Relaxed surfaces of GaCu3S4 (I-42m)

Miller indices refer to the conventional cell with roughly a = 5.2 Å, c = 10.5 Å. A slab's termination, or an adsorbate's site, needn't be the most stable one. Unless it was free, the lattice is the bulk crystal's, which may come from another functional.

A (110) slab (9 Cu, 3 Ga and 12 S atoms), relaxed in RPBE with the first 12 atoms held:
24
Lattice="6.5701 0 0 -2.2313 6.1796 0 0 0 23.5939" pbc="T T F"
S -0.002 2.306 5.641
S 2.17 5.398 5.641
Ga 6.315 0.179 6.292
Cu 1.925 3.261 6.261
Cu -1.059 3.023 7.579
Cu 1.136 6.149 7.579
S 3.315 2.285 7.726
S -1.055 5.354 7.75
Cu 0 0 9.595
S -0.032 2.31 9.595
Ga 2.169 3.09 9.595
S 2.155 5.425 9.595
S 3.275 2.314 11.509
Cu -1.105 3.089 11.47
S -1.139 5.413 11.484
Cu 1.058 6.169 11.47
S 0.031 2.348 13.353
S 2.141 5.353 13.353
Ga -2.223 6.174 13.443
Cu 2.287 3.007 13.516
Cu 2.997 0.123 14.839
Cu 5.241 3.319 14.839
S 3.402 2.225 15.297
S -1.228 5.475 15.403

A (110) slab with CO2H added as an adsorbate (1 C, 9 Cu, 3 Ga, 1 H, 2 O and 12 S atoms), relaxed in RPBE with the first 12 atoms held:
28
Lattice="6.5701 0 0 -2.2313 6.1796 0 0 0 23.5939" pbc="T T F"
S -0.002 2.306 5.641
S 2.17 5.398 5.641
Ga 6.315 0.179 6.292
Cu 1.925 3.261 6.261
Cu -1.059 3.023 7.579
Cu 1.136 6.149 7.579
S 3.315 2.285 7.726
S -1.055 5.354 7.75
Cu 0 0 9.595
S -0.032 2.31 9.595
Ga 2.169 3.09 9.595
S 2.155 5.425 9.595
S 3.302 2.302 11.487
Cu -1.099 3.089 11.49
S -1.125 5.403 11.478
Cu 1.057 6.17 11.492
S 0.072 2.316 13.334
Cu 2.259 3.056 13.41
S 2.159 5.375 13.376
Ga -2.208 6.157 13.434
Cu -1.207 3.349 14.824
Cu 2.997 0.092 14.89
S 3.453 2.258 15.318
S -1.242 5.49 15.425
C 2.482 2.923 16.793
H 3.716 4.415 16.786
O 1.527 2.331 17.219
O 2.934 4.082 17.288

A (110) slab with CO2H added as an adsorbate (1 C, 9 Cu, 3 Ga, 1 H, 2 O and 12 S atoms), relaxed in RPBE with the first 12 atoms held:
28
Lattice="6.5701 0 0 -2.2313 6.1796 0 0 0 23.5939" pbc="T T F"
S -1.212 5.464 5.706
S 3.405 2.223 5.796
Cu 3.011 0.122 6.263
Cu 5.247 3.306 6.263
Cu 2.294 3.003 7.58
S 0.039 2.337 7.747
S 2.154 5.349 7.747
Ga -2.207 6.162 7.666
Cu 3.285 0 9.611
S 3.277 2.312 9.595
Cu -1.116 3.09 9.611
S -1.123 5.402 9.626
Cu 0.015 0.007 11.485
S -0.052 2.325 11.496
Ga 2.159 3.105 11.496
S 2.156 5.452 11.509
S -1.058 5.466 13.342
S 3.277 2.296 13.395
Cu 5.407 3.162 13.354
Cu 1.168 6.147 13.505
Ga -0.014 0.179 15.164
S -0.165 2.457 15.233
Cu 2.07 3.008 15.248
S 2.284 5.281 15.295
O 2.475 1.663 16.799
O -1.155 6.008 16.759
C 2.01 0.586 17.237
H 2.446 0.193 18.177

A (110) slab with CO2H added as an adsorbate (1 C, 9 Cu, 3 Ga, 1 H, 2 O and 12 S atoms), relaxed in RPBE with the first 12 atoms held:
28
Lattice="6.5701 0 0 -2.2313 6.1796 0 0 0 23.5939" pbc="T T F"
S -1.212 5.464 5.706
S 3.405 2.223 5.796
Cu 3.011 0.122 6.263
Cu 5.247 3.306 6.263
Cu 2.294 3.003 7.58
S 0.039 2.337 7.747
S 2.154 5.349 7.747
Ga -2.207 6.162 7.666
Cu 3.285 0 9.611
S 3.277 2.312 9.595
Cu -1.116 3.09 9.611
S -1.123 5.402 9.626
S -0.058 2.312 11.506
Ga 2.152 3.104 11.477
S 2.147 5.452 11.506
Cu -2.209 6.166 11.502
S 3.278 2.317 13.381
S -1.103 5.394 13.356
Cu -1.081 3.068 13.462
Cu 1.093 6.162 13.465
Cu 1.897 3.287 14.875
S -0.002 2.273 15.292
S 2.21 5.417 15.292
Ga -2.184 6.156 15.329
O -1.094 5.404 16.696
C -1.528 5.707 17.916
O 6.286 0.208 18.171
H -0.883 5.266 18.704

A (102) slab (15 Cu, 5 Ga and 20 S atoms), relaxed in RPBE:
40
Lattice="5.3391 0 0 0 15.1551 0 0 0 21.7462" pbc="T T F"
S 1.348 0.073 6.825
S 1.353 3.81 6.857
S 1.378 7.609 7.064
S 1.504 11.464 7.114
Ga 2.372 1.935 7.524
Cu 2.377 5.668 7.533
Cu 2.37 9.524 7.538
Cu 2.413 13.401 7.528
Cu 0.116 0.031 8.809
Cu 0.132 3.87 8.838
Ga 0.058 7.637 8.95
Cu 0.149 11.429 8.92
S 4.111 1.94 8.985
S 4.058 5.709 9.002
S 4.05 9.581 9.022
S 4.1 13.3 8.977
S 1.347 0.071 10.817
Cu 2.722 1.97 10.826
S 1.357 3.852 10.832
Cu 2.706 5.75 10.873
S 1.357 7.648 10.914
Cu 2.722 9.53 10.92
S 1.347 11.429 10.929
Ga 2.72 13.328 10.873
S 4.05 1.919 12.724
S 4.058 5.791 12.745
Cu 0.149 0.071 12.826
Ga 0.058 3.864 12.797
S 4.111 9.56 12.761
S 4.1 13.355 12.769
Cu 0.132 7.63 12.909
Cu 0.116 11.47 12.937
Cu 2.37 1.976 14.208
Cu 2.377 5.833 14.213
Ga 2.372 9.565 14.222
Cu 2.413 13.254 14.218
S 1.504 0.036 14.632
S 1.378 3.891 14.682
S 1.353 7.69 14.889
S 1.348 11.428 14.921
